Relaxed structures: Fm-3m TiC(100) on Pm-3m BaSnO3(100)

2 cells of TiC(100) on 1 of BaSnO3(100), with [010] along [010]; the film is strained by −4.7% and −4.7% in the plane and +2.3% along its normal. The learned potential PET-MAD placed the film on the substrate, for up to three pairs of terminations. DFT then relaxed up to 6 Å on each side of the interface, with the rest of the substrate held and the rest of the film rigid, and the same atoms of each slab alone.

The interface (5 Ba, 12 C, 15 O, 5 Sn and 12 Ti atoms), relaxed in r2SCAN+rVV10:
49
Lattice="4.1233 0 0 0 4.1233 0 0 0 46.08" pbc="T T F"
O 2.059 2.06 7.104
Ba 0.001 4.122 7.228
Sn 2.061 2.059 9.143
O 0 2.06 9.164
O 2.062 4.122 9.164
O 2.061 2.062 11.213
Ba 4.121 4.12 11.242
O 2.062 0 13.277
O 0 2.062 13.277
Sn 2.062 2.062 13.277
Ba 0 0 15.338
O 2.062 2.062 15.338
O 2.062 0 17.4
O 0 2.062 17.4
Sn 2.062 2.062 17.4
Ba 0 0 19.461
O 2.062 2.062 19.461
O 2.062 0.001 21.529
O 0.001 2.062 21.529
Sn 2.062 2.062 21.515
Ba 0.001 0.001 23.622
O 2.063 2.063 23.571
Sn 2.063 2.063 25.603
O 2.063 0.001 25.661
O 0.001 2.063 25.661
C 2.063 2.063 27.824
Ti 2.063 0.002 27.909
Ti 0.002 2.063 27.909
C 0.002 0.002 27.983
Ti 0.002 0.002 30.118
C 2.063 0.002 30.115
C 0.002 2.063 30.115
Ti 2.063 2.063 30.147
C 0.002 0.002 32.345
Ti 2.063 0.002 32.33
Ti 0.002 2.063 32.33
C 2.063 2.063 32.313
Ti 0.002 0.002 34.531
C 2.063 0.002 34.55
C 0.002 2.063 34.55
Ti 2.064 2.064 34.531
C 0.002 0.002 36.745
Ti 2.063 0.002 36.715
Ti 0.002 2.064 36.715
C 2.063 2.063 36.745
Ti 0.003 0.002 38.861
Ti 2.064 2.064 38.861
C 2.064 0.003 38.985
C 0.003 2.064 38.985

The strained slab of Fm-3m TiC(100) alone (12 C and 12 Ti atoms), relaxed in r2SCAN+rVV10:
24
Lattice="4.1233 0 0 0 4.1233 0 0 0 25.6" pbc="T T F"
C 0.004 0.004 7.239
C 2.066 2.066 7.236
Ti 2.066 0.004 7.356
Ti 0.004 2.066 7.356
Ti 0.004 0.004 9.52
C 2.066 0.004 9.478
C 0.004 2.066 9.478
Ti 2.066 2.065 9.52
C 0.004 0.004 11.687
Ti 2.066 0.004 11.705
Ti 0.004 2.065 11.705
C 2.066 2.065 11.686
Ti 0.004 0.004 13.893
C 2.066 0.003 13.912
C 0.004 2.065 13.912
Ti 2.066 2.066 13.893
C 0.004 0.003 16.108
Ti 2.066 0.004 16.078
Ti 0.004 2.065 16.078
C 2.065 2.065 16.108
Ti 0.005 0.004 18.224
Ti 2.066 2.065 18.224
C 2.066 0.004 18.347
C 0.005 2.066 18.347
